Relaxed structures: P42/mnm TaO2(100) on C2/c Ba2ZnO3(001)

7 cells of TaO2(100) on 3 of Ba2ZnO3(001), with [011] along [100]; the film is strained by +4.5% and −4.5% in the plane and −0.5% along its normal. The learned potential PET-MAD placed the film on the substrate, for up to three pairs of terminations. DFT then relaxed up to 6 Å on each side of the interface, with the rest of the substrate held and the rest of the film rigid, and the same atoms of each slab alone.

The interface (36 Ba, 124 O, 35 Ta and 18 Zn atoms), relaxed in r2SCAN+rVV10:
213
Lattice="5.8028 0 0 -2.9014 16.9923 0 0 0 44.8" pbc="T T F"
O 0.705 4.355 7.076
O 3.606 10.019 7.076
O 0.705 15.684 7.076
Ba 3.178 4.28 7.391
Ba 0.277 9.944 7.391
Ba -2.624 15.608 7.391
O 2.915 1.947 8.24
O 0.014 7.611 8.24
O 2.915 13.275 8.24
Zn 3.253 0.021 8.409
Zn 0.351 5.685 8.409
Zn 3.253 11.349 8.409
Ba 0.329 2.322 8.451
Ba 3.23 7.986 8.451
Ba 0.329 13.65 8.451
O 2.006 5.615 9.535
O -0.895 11.279 9.535
O 2.006 16.943 9.535
O 4.865 4.572 9.568
O 1.963 10.236 9.568
O -0.938 15.9 9.568
Zn 3.605 5.649 10.653
Zn 0.703 11.313 10.653
Zn -2.198 16.977 10.653
Ba 3.586 2.306 10.838
Ba 0.684 7.97 10.838
Ba -2.217 13.634 10.838
O 0.956 1.919 11.051
O 3.857 7.583 11.051
O 0.956 13.247 11.051
Ba 0.692 4.479 11.76
Ba 3.593 10.143 11.76
Ba 0.691 15.807 11.76
O 3.439 4.546 12.295
O 0.537 10.21 12.295
O -2.364 15.874 12.295
O 3.748 1.118 13.157
O 0.846 6.782 13.157
O -2.055 12.447 13.157
Ba 0.7 1.177 13.669
Ba 3.602 6.841 13.669
Ba 0.7 12.505 13.669
O 0.402 3.725 14.392
O 3.303 9.389 14.392
O 0.402 15.054 14.392
Ba 3.605 3.339 14.64
Ba 0.703 9.003 14.64
Ba -2.198 14.667 14.64
Zn 0.693 5.641 14.773
Zn 3.594 11.305 14.773
Zn 0.693 16.97 14.773
O 2.332 1.077 15.86
O 2.332 5.631 15.86
O -0.569 6.741 15.86
O -0.569 11.295 15.86
O 2.332 12.405 15.86
O 2.332 16.959 15.86
Zn 3.972 5.641 16.946
Zn 1.07 11.305 16.946
Zn -1.831 16.97 16.946
Ba 1.06 3.339 17.079
Ba 3.961 9.003 17.079
Ba 1.059 14.667 17.079
O 4.263 3.725 17.327
O 1.361 9.389 17.327
O -1.54 15.054 17.327
Ba 3.964 1.177 18.05
Ba 1.063 6.841 18.05
Ba -1.839 12.505 18.05
O 0.917 1.118 18.562
O 3.818 6.782 18.562
O 0.917 12.447 18.562
O 1.226 4.546 19.424
O -1.676 10.21 19.424
O 1.226 15.874 19.424
Ba 1.052 10.136 19.933
Ba 3.995 4.531 19.988
Ba -1.852 15.831 19.973
O 3.817 1.907 20.571
O 0.853 7.559 20.642
O -2.093 13.261 20.592
Ba 1.084 2.336 20.761
Ba 1.04 13.672 20.824
Ba 3.982 8.043 20.887
Zn -1.87 11.345 21.038
Zn 1.099 5.665 21.125
Zn 1.053 16.974 21.084
O -0.265 11.264 22.131
O 2.669 10.269 22.157
O 2.658 16.883 22.244
O 2.737 5.654 22.259
O -0.255 16.004 22.278
O -0.216 4.729 22.356
O 1.894 2.07 23.058
Zn 1.41 11.443 23.062
Ba 4.403 2.217 23.18
Ba -1.518 13.687 23.228
Zn 1.432 0.237 23.304
Zn 4.401 5.989 23.329
O -1.105 7.864 23.338
Ba 1.44 7.977 23.304
O 1.72 13.304 23.256
Ba 1.59 4.177 24.299
Ba -1.473 10.186 24.439
Ba 1.431 15.62 24.41
O 1.255 10.418 24.912
O 0.667 0.497 25.214
O -0.246 12.516 25.18
O 3.856 0.978 25.427
O 1.196 6.408 25.397
O -0.565 3.376 25.531
O 3.808 5.593 25.457
O -0.98 15.275 25.477
O 3.174 13.131 25.637
O 2.815 8.505 25.748
Ta 1.524 12.303 26.024
Ta 5.248 1.536 26.513
Ta 2.535 6.811 26.597
Ta 1.466 9.636 26.722
Ta -0.878 13.646 26.708
Ta 4.324 4.368 26.892
Ta -1.813 16.472 26.89
O -0.282 9.675 27.356
O 2.581 4.986 27.612
O 3.874 2.676 27.709
O 0.901 2.619 27.836
O -2.332 14.751 27.826
O 2.241 16.961 27.773
O 2.418 0.322 27.888
O -0.17 5.178 27.921
O 4.154 7.354 27.944
O 1.344 7.563 27.873
O -1.19 12.206 27.869
O 1.88 12.42 27.994
O 0.452 14.744 27.96
O 2.81 9.963 28.078
Ta -1.312 9.145 29.05
Ta 2.417 1.982 29.113
Ta 1.244 4.252 29.128
Ta -0.076 6.874 29.136
Ta 2.033 14.088 29.113
Ta 3.338 11.596 29.18
Ta 0.85 16.386 29.16
O 4.06 1.199 30.146
O 2.857 3.65 30.178
O 1.567 6.041 30.168
O 0.299 8.535 30.193
O -0.894 10.847 30.203
O -2.193 13.303 30.255
O 2.377 15.755 30.283
O 1.176 1.186 30.402
O -0.081 3.625 30.405
O 3.216 8.465 30.432
O -0.521 15.752 30.422
O 4.502 6.041 30.455
O 1.998 10.913 30.502
O 0.752 13.328 30.455
Ta 5.367 1.898 31.552
Ta 4.123 4.326 31.552
Ta 2.88 6.753 31.552
Ta 1.636 9.181 31.552
Ta 0.393 11.608 31.552
Ta -0.851 14.036 31.552
Ta -2.094 16.463 31.552
O 5.013 0.18 32.679
O 3.77 2.608 32.679
O 2.526 5.035 32.679
O 1.283 7.463 32.679
O 0.039 9.89 32.679
O -1.204 12.318 32.679
O -2.448 14.745 32.679
O 2.069 0.159 32.969
O 0.826 2.587 32.969
O -0.418 5.014 32.969
O 4.142 7.442 32.969
O 2.898 9.869 32.969
O 1.655 12.297 32.969
O 0.411 14.724 32.969
Ta 2.481 1.907 33.981
Ta 1.237 4.335 33.981
Ta -0.006 6.762 33.981
Ta -1.25 9.19 33.981
Ta 3.31 11.617 33.981
Ta 2.066 14.045 33.981
Ta 0.823 16.472 33.981
O 4.072 1.195 35.151
O 2.829 3.622 35.151
O 1.585 6.05 35.151
O 0.342 8.477 35.151
O -0.902 10.905 35.151
O -2.145 13.332 35.151
O 2.414 15.76 35.151
O 1.311 1.277 35.548
O 0.068 3.704 35.548
O 4.627 6.132 35.548
O 3.384 8.559 35.548
O 2.14 10.987 35.548
O 0.897 13.414 35.548
O -0.347 15.842 35.548
Ta 5.362 1.904 36.355
Ta 4.119 4.332 36.355
Ta 2.876 6.759 36.355
Ta 1.632 9.187 36.355
Ta 0.389 11.614 36.355
Ta -0.855 14.042 36.355
Ta -2.098 16.469 36.355
O -0.073 0.564 37.705
O 4.486 2.991 37.705
O 3.243 5.418 37.705
O 1.999 7.846 37.705
O 0.756 10.274 37.705
O -0.488 12.701 37.705
O -1.731 15.128 37.705

The strained slab of P42/mnm TaO2(100) alone (70 O and 35 Ta atoms), relaxed in r2SCAN+rVV10:
105
Lattice="5.8028 0 0 -2.9014 16.9923 0 0 0 25.6" pbc="T T F"
O 1.045 10.763 6.449
O 4.678 3.055 6.694
O -2.111 12.804 6.845
O 0.59 0.686 6.936
O 3.779 5.749 6.93
O 2.478 8.345 6.953
O -0.856 15.226 7.019
Ta 1.919 12.196 7.32
Ta -0.668 13.475 7.941
Ta 1.429 9.622 7.974
Ta 5.302 1.848 8.066
Ta 4.057 4.215 8.114
Ta 2.809 6.886 8.093
Ta -1.918 16.263 8.128
O 4.952 0.07 8.945
O 2.362 5.007 8.883
O -0.172 9.693 8.935
O 3.619 2.414 8.97
O 1.159 7.364 8.978
O 3.223 14.694 9.011
O 0.853 2.566 9.215
O 2.119 0.15 9.331
O -0.427 4.979 9.254
O 4.124 7.39 9.313
O -1.12 12.261 9.286
O 1.936 12.349 9.253
O 0.363 14.637 9.291
O 2.844 9.871 9.36
Ta 1.178 4.262 10.424
Ta -1.307 9.153 10.427
Ta 0.803 16.334 10.419
Ta 2.393 1.91 10.499
Ta -0.031 6.715 10.451
Ta 3.346 11.516 10.501
Ta 1.99 14.027 10.458
O 4.022 1.157 11.472
O 2.811 3.611 11.516
O 1.559 6.012 11.502
O 0.321 8.4 11.518
O 2.388 15.727 11.529
O -0.921 10.773 11.609
O -2.232 13.292 11.572
O 1.12 1.129 11.753
O -0.108 3.577 11.756
O 4.462 5.992 11.768
O 3.206 8.401 11.781
O 1.966 10.869 11.809
O 0.7 13.256 11.759
O -0.506 15.728 11.78
Ta 5.342 1.849 12.885
Ta 4.098 4.276 12.885
Ta 2.855 6.704 12.885
Ta 1.611 9.131 12.885
Ta 0.368 11.559 12.885
Ta -0.876 13.986 12.885
Ta -2.119 16.413 12.885
O 4.988 0.131 14.013
O 3.745 2.558 14.013
O 2.501 4.986 14.013
O 1.258 7.413 14.013
O 0.014 9.841 14.013
O -1.229 12.268 14.013
O -2.473 14.696 14.013
O 2.044 0.11 14.303
O 0.801 2.537 14.303
O -0.443 4.965 14.303
O 4.117 7.392 14.303
O 2.873 9.82 14.303
O 1.63 12.247 14.303
O 0.386 14.675 14.303
Ta 2.456 1.858 15.315
Ta 1.212 4.285 15.315
Ta -0.031 6.713 15.315
Ta -1.275 9.14 15.315
Ta 3.285 11.568 15.315
Ta 2.041 13.995 15.315
Ta 0.798 16.423 15.315
O 4.047 1.145 16.484
O 2.804 3.573 16.484
O 1.561 6 16.484
O 0.317 8.428 16.484
O -0.927 10.855 16.484
O -2.17 13.283 16.484
O 2.389 15.71 16.484
O 1.286 1.228 16.881
O 0.043 3.655 16.881
O 4.602 6.082 16.881
O 3.358 8.51 16.881
O 2.115 10.937 16.881
O 0.872 13.365 16.881
O -0.372 15.792 16.881
Ta 5.338 1.855 17.689
Ta 4.094 4.282 17.689
Ta 2.851 6.71 17.689
Ta 1.607 9.137 17.689
Ta 0.364 11.565 17.689
Ta -0.88 13.992 17.689
Ta -2.123 16.42 17.689
O 5.705 0.514 19.038
O 4.461 2.941 19.038
O 3.218 5.369 19.038
O 1.974 7.796 19.038
O 0.731 10.224 19.038
O -0.513 12.651 19.038
O -1.756 15.079 19.038
